Relaxed structures: amorphous Fe68Hf20Co12

A learned potential made each cell by melting and quenching, and DFT then relaxed it at 0 K.

A cell of the glass, with its volume free (12 Co, 68 Fe and 20 Hf atoms), relaxed in r2SCAN:
100
Lattice="11.0833 0 0 0 11.0833 0 0 0 11.0833" pbc="T T T"
Fe 10.118 0.881 0.072
Fe 8.805 3.209 0.227
Hf 0.783 9.668 0.206
Hf 7.445 0.784 0.277
Fe 4.954 1.875 0.527
Fe 3.463 6.291 0.544
Fe 0.156 3.057 0.641
Fe 6.422 3.745 0.624
Fe 3.98 4.125 0.785
Fe 8.017 5.606 0.8
Fe 1.202 5.216 1.264
Hf 10.185 7.457 1.32
Fe 2.941 10.595 1.324
Co 7.369 7.745 1.497
Fe 2.624 2.445 1.622
Fe 4.774 8.72 1.622
Fe 9.953 4.668 1.911
Fe 7.105 9.941 1.887
Fe 0.757 0.941 1.961
Fe 9.68 10.441 1.989
Hf 5.48 5.982 2.28
Fe 6.906 2.114 2.439
Hf 2.191 7.61 2.366
Hf 5.012 0.346 2.653
Hf 9.473 1.997 2.675
Co 7.696 4.299 2.744
Fe 3.032 4.897 2.908
Fe 0.878 9.914 2.945
Fe 4.857 3.187 2.987
Fe 0.829 3.507 3.062
Fe 8.674 6.572 3.23
Fe 0.209 6.059 3.311
Fe 8.63 8.958 3.374
Co 2.661 0.884 3.604
Fe 3.338 9.526 3.708
Hf 5.928 8.648 4.029
Fe 10.77 8.213 4.186
Hf 7.55 0.076 4.44
Co 3.889 7.126 4.367
Fe 0.509 1.525 4.489
Fe 2.723 3.063 4.53
Fe 6.881 5.896 4.475
Hf 9.766 4.378 4.634
Fe 10.173 10.536 4.715
Hf 7.135 3.029 4.962
Hf 1.704 5.37 5.212
Fe 1.616 10.348 5.167
Hf 4.747 4.867 5.345
Fe 1.813 7.954 5.336
Fe 4.552 10.926 5.304
Fe 4.722 2.153 5.476
Fe 9.478 1.862 5.775
Co 10.407 6.513 5.808
Hf 8.331 8.053 5.872
Co 2.497 1.336 6.132
Fe 3.871 8.936 6.242
Fe 5.682 7.287 6.294
Fe 0.617 3.102 6.462
Fe 7.421 5.361 6.696
Fe 6.291 9.68 6.74
Fe 0.165 0.586 6.819
Fe 6.779 1.015 6.857
Fe 8.875 10.823 6.894
Fe 3.267 6.72 6.995
Hf 11.025 8.861 7.003
Fe 9.705 4.51 7.23
Fe 2.261 10.289 7.425
Fe 5.847 3.347 7.465
Hf 3.109 3.726 7.598
Fe 8.191 2.718 7.668
Hf 4.485 0.637 8.026
Fe 5.289 5.718 8.042
Co 9.285 6.723 8.025
Hf 0.8 5.876 8.16
Fe 1.803 1.436 8.361
Fe 6.952 7.479 8.368
Fe 8.686 9.124 8.548
Fe 4.654 8.496 8.592
Fe 1.953 8.377 8.839
Fe 6.772 10.529 8.944
Co 8.749 0.789 9.013
Hf 10.645 2.74 9.041
Fe 10.979 10.742 9.035
Hf 7.664 4.771 9.307
Fe 3.326 6.185 9.334
Co 6.378 2.092 9.417
Fe 10.588 7.925 9.614
Fe 4.911 4.044 9.72
Fe 2.758 10.6 9.741
Fe 3.394 2.186 10.003
Fe 1.913 4.176 10.242
Co 8.354 7.289 10.291
Fe 10.345 5.3 10.485
Fe 5.737 6.457 10.592
Fe 6.462 8.847 10.634
Fe 1.358 1.242 10.725
Co 1.347 6.91 10.689
Co 4.937 10.706 10.747
Fe 3.408 8.501 10.807
Fe 9.046 9.673 10.835

A cell of the glass, with its volume free (12 Co, 68 Fe and 20 Hf atoms), relaxed in r2SCAN:
100
Lattice="11.0874 0 0 0 11.0874 0 0 0 11.0874" pbc="T T T"
Fe 5.83 3.738 0.024
Fe 2.703 7.914 0.011
Fe 0.134 7.294 0.059
Fe 8.345 7.364 0.119
Fe 0.031 4.761 0.424
Fe 7.205 9.724 0.391
Hf 7.643 1.617 1.003
Co 9.661 9.119 0.971
Hf 1.606 2.855 1.061
Hf 2.767 10.555 1.066
Hf 3.829 5.361 1.177
Fe 5.345 0.226 1.364
Fe 4.275 2.488 1.438
Fe 5.068 8.587 1.403
Hf 10.932 0.405 1.719
Fe 6.767 5.901 1.715
Fe 1.514 6.19 1.687
Fe 0.838 8.75 1.733
Fe 9.843 3.235 1.99
Hf 9.779 6.291 2.23
Fe 8.681 10.685 2.449
Fe 7.45 3.801 2.51
Fe 2.971 8 2.491
Hf 7.559 8.272 2.715
Fe 2.657 1.26 3.07
Fe 5.257 4.54 3.215
Co 5.118 7.075 3.22
Fe 2.886 3.625 3.313
Fe 4.283 9.965 3.313
Co 6.57 10.656 3.262
Fe 10.197 9.045 3.355
Fe 0.549 5.105 3.636
Fe 0.896 7.483 3.753
Hf 5.122 1.702 3.858
Fe 3.071 5.949 4.032
Fe 7.419 5.902 4.01
Fe 9.21 4.263 4.134
Hf 1.645 10.125 4.119
Hf 8.297 1.626 4.157
Hf 0.355 2.499 4.163
Fe 10.314 0.126 4.479
Fe 5.865 8.8 4.707
Fe 9.597 7.061 4.904
Fe 6.599 3.58 5.029
Fe 3.429 8.195 4.976
Fe 8.503 9.658 4.959
Fe 4.143 4.003 5.311
Fe 5.485 6.194 5.379
Fe 2.699 1.98 5.456
Co 1.885 4.446 5.534
Fe 3.964 10.806 5.701
Fe 10.643 4.817 5.904
Fe 1.097 6.917 5.933
Co 11.026 9.088 5.885
Co 0.719 0.594 6.242
Fe 7.407 7.794 6.213
Fe 9.561 2.621 6.263
Hf 6.662 10.928 6.355
Hf 8.024 5.145 6.525
Fe 4.891 1.932 6.578
Fe 9.34 0.244 6.783
Co 4.983 8.613 6.833
Co 0.792 2.935 6.933
Hf 3.419 6.27 7.01
Fe 2.563 9.394 7.039
Fe 7.31 2.481 7.198
Fe 5.471 4.303 7.154
Fe 10.096 6.766 7.292
Fe 9.182 9.043 7.322
Co 3.09 3.722 7.699
Fe 0.995 5.204 7.789
Fe 5.944 6.591 7.895
Hf 2.519 1.237 8.128
Fe 0.331 10.331 8.189
Fe 4.676 10.665 8.233
Fe 10.632 1.61 8.36
Fe 9.685 3.948 8.359
Hf 1.163 7.802 8.654
Fe 8.212 6.598 8.837
Hf 6.918 9.012 8.812
Fe 5.301 2.475 8.885
Fe 6.899 4.48 8.973
Fe 4.051 8.075 8.96
Fe 4.407 5.031 9.317
Fe 0.986 3.394 9.402
Fe 7.99 2.333 9.464
Fe 10.448 5.851 9.533
Fe 2.615 10.018 9.458
Fe 9.723 8.393 9.553
Fe 6.425 0.488 9.9
Hf 9.241 10.99 9.898
Fe 2.054 5.555 10.082
Co 3.338 3.172 10.222
Co 1.006 0.897 10.275
Fe 4.082 1.002 10.43
Co 4.873 9.692 10.482
Hf 5.937 6.781 10.574
Fe 0.545 9.691 10.648
Fe 10.208 2.426 10.783
Hf 8.464 4.58 11.046

A cell of the glass, with its volume free (12 Co, 68 Fe and 20 Hf atoms), relaxed in r2SCAN:
100
Lattice="11.0856 0 0 0 11.0856 0 0 0 11.0856" pbc="T T T"
Fe 0.863 9.29 0.049
Co 4.06 1.544 0.284
Fe 1.983 5.583 0.339
Hf 8.543 6.302 0.268
Fe 7.035 8.735 0.6
Hf 10.584 0.463 0.784
Hf 1.908 2.595 0.774
Fe 8.536 3.189 0.884
Fe 5.553 10.84 0.895
Co 7.914 0.159 0.999
Fe 0.057 7.202 0.951
Fe 6.274 2.22 1.056
Fe 6.355 4.677 1.175
Fe 4.166 6.192 1.304
Co 9.484 9.03 1.256
Fe 2.648 10.469 1.262
Fe 10.744 4.851 1.545
Fe 2.338 7.801 1.943
Fe 4.171 3.599 2.012
Fe 6.371 6.969 2.079
Fe 10.818 2.562 2.289
Fe 4.936 9.139 2.423
Fe 0.414 9.028 2.679
Fe 1.269 0.476 2.88
Hf 4.074 1.021 2.884
Fe 8.603 1.793 2.866
Hf 2.179 5.18 2.944
Co 7.332 9.42 2.873
Fe 8.743 7.612 2.995
Fe 6.643 0.517 3.113
Hf 8.143 4.868 3.061
Fe 10.808 6.466 3.338
Fe 6.289 2.948 3.37
Co 5.196 5.237 3.414
Fe 9.545 10.375 3.417
Fe 4.152 7.311 3.638
Fe 2.924 9.718 3.616
Fe 1.761 2.718 3.677
Co 10.408 4.073 3.949
Fe 3.935 3.209 4.419
Fe 6.65 7.119 4.425
Hf 10.68 1.502 4.772
Fe 0.873 10.152 4.832
Hf 1.858 7.581 4.892
Fe 10.42 8.243 4.961
Fe 8.046 0.513 5.103
Fe 8.157 8.994 5.112
Hf 5.446 9.745 5.06
Fe 2.64 0.877 5.22
Fe 5.681 1.474 5.191
Fe 8.308 3.016 5.157
Co 0.766 5.204 5.191
Fe 3.16 5.211 5.576
Hf 6.018 4.427 5.723
Hf 8.882 6.121 5.707
Fe 4.737 7.07 5.967
Fe 9.947 10.367 6.128
Fe 2.948 9.583 6.254
Fe 10.149 3.945 6.37
Fe 4.113 2.519 6.722
Hf 1.524 3.077 6.798
Fe 7.013 7.71 6.774
Fe 0.892 0.333 6.905
Fe 7.166 1.868 7.004
Fe 0.709 8.79 7.032
Fe 9.725 1.595 7.24
Co 9.429 8.218 7.326
Fe 2.852 7.221 7.492
Fe 5.3 0.503 7.555
Fe 8.02 3.948 7.625
Hf 0.41 6.094 7.563
Hf 7.738 10.333 7.579
Fe 3.01 0.402 7.761
Fe 3.56 4.699 7.888
Hf 4.965 8.837 8.111
Fe 5.706 3.259 8.308
Hf 6.01 5.901 8.333
Fe 8.837 5.986 8.567
Fe 10.212 3.797 8.684
Fe 2.296 9.361 8.81
Hf 10.728 10.435 8.861
Fe 0.533 1.881 9.145
Fe 3.321 2.262 9.142
Fe 7.551 8.021 9.212
Fe 1.632 4.19 9.412
Co 3.601 6.487 9.56
Fe 10.19 7.845 9.633
Hf 8.544 1.669 9.667
Fe 5.886 1.517 9.843
Fe 1.484 7.357 9.829
Co 4.204 10.851 9.8
Fe 6.504 10.265 9.881
Co 7.282 4.145 10.038
Fe 1.952 0.304 10.225
Co 10.82 5.541 10.225
Fe 8.807 9.858 10.328
Hf 4.454 4.168 10.515
Fe 5.944 6.731 10.742
Fe 10.64 3.197 10.92
Hf 4.021 8.601 11.048

A cell of the glass, with its volume free (12 Co, 68 Fe and 20 Hf atoms), relaxed in r2SCAN:
100
Lattice="11.0943 0 0 0 11.0943 0 0 0 11.0943" pbc="T T T"
Fe 6.497 7.684 0.04
Fe 0.462 1.987 0.109
Fe 8.458 5.647 0.071
Fe 2.983 9.805 0.207
Fe 2.544 7.596 0.349
Co 6.48 4.332 0.453
Hf 8.897 2.748 0.552
Fe 2.226 3.861 0.593
Hf 4.346 5.723 0.801
Fe 10.077 10.925 0.808
Fe 0.506 8.858 0.885
Fe 4.399 2.995 1.235
Hf 9.064 8.123 1.392
Fe 5.328 0.245 1.481
Fe 1.333 11.02 1.579
Hf 1.176 6.194 1.763
Hf 4.528 8.618 1.943
Fe 0.222 3.698 2.033
Fe 6.826 9.27 2.027
Co 6.577 2.233 2.068
Fe 9.706 5.523 2.069
Fe 2.129 2.051 2.34
Fe 6.681 6.658 2.32
Fe 7.568 4.487 2.446
Fe 10.686 1.443 2.479
Hf 8.217 0.377 2.701
Fe 1.934 8.824 2.792
Fe 5.28 4.299 2.928
Co 10.553 10.033 3.033
Fe 3.32 10.902 3.082
Fe 2.694 4.282 3.182
Fe 4.494 1.97 3.42
Fe 4.167 6.369 3.472
Fe 10.857 7.789 3.563
Hf 9.3 3.434 3.946
Fe 8.237 9.103 3.87
Fe 1.166 0.286 4.019
Fe 0.12 5.313 4.067
Fe 0.594 2.904 4.342
Fe 1.983 6.839 4.407
Fe 5.974 7.813 4.399
Hf 5.752 10.577 4.392
Hf 8.603 6.589 4.561
Fe 3.665 8.647 4.625
Hf 6.719 2.56 4.767
Fe 6.285 5.311 4.807
Fe 10.069 0.981 4.854
Fe 2.613 2.119 4.951
Fe 1.395 9.264 5.147
Fe 4.216 4.021 5.167
Fe 3.358 10.809 5.68
Co 4.123 6.346 5.803
Hf 9.989 9.45 5.752
Co 7.995 0.353 5.884
Fe 1.83 4.856 5.874
Fe 4.696 1.591 6.014
Fe 11.051 6.9 5.965
Fe 7.297 9.022 6.156
Co 1.179 0.536 6.339
Co 10.196 4.78 6.288
Co 7.823 4.945 6.675
Co 4.843 8.764 6.661
Fe 8.768 2.815 6.808
Fe 0.381 2.856 6.836
Fe 6.18 6.777 6.776
Hf 2.24 7.636 7.08
Fe 2.857 3.056 7.181
Fe 10.038 0.822 7.259
Fe 8.537 7.237 7.286
Hf 5.783 3.485 7.49
Hf 6.08 11.059 7.676
Fe 3.554 5.306 7.909
Fe 0.342 10.009 8.005
Fe 0.631 5.425 8.116
Fe 8.71 9.847 8.121
Co 10.577 7.757 8.19
Hf 3.051 10.375 8.386
Fe 4.117 1.652 8.496
Fe 1.174 1.297 8.626
Fe 8.081 1.404 8.649
Fe 6.543 8.553 8.556
Fe 9.382 5.345 8.76
Co 10.318 2.967 8.949
Co 7.833 3.62 9.236
Hf 6.523 5.789 9.247
Fe 1.712 3.479 9.297
Hf 4.2 7.786 9.51
Fe 10.002 0.6 9.64
Fe 1.414 8.344 9.587
Fe 8.473 7.689 9.697
Fe 4.113 3.892 9.868
Fe 2.142 5.779 9.982
Fe 10.166 9.27 10.082
Fe 5.036 10.427 10.26
Fe 1 10.697 10.297
Hf 6.06 1.967 10.375
Fe 10.728 6.844 10.531
Hf 7.635 10.356 10.655
Fe 10.988 4.494 10.761
Hf 3.068 1.311 10.881
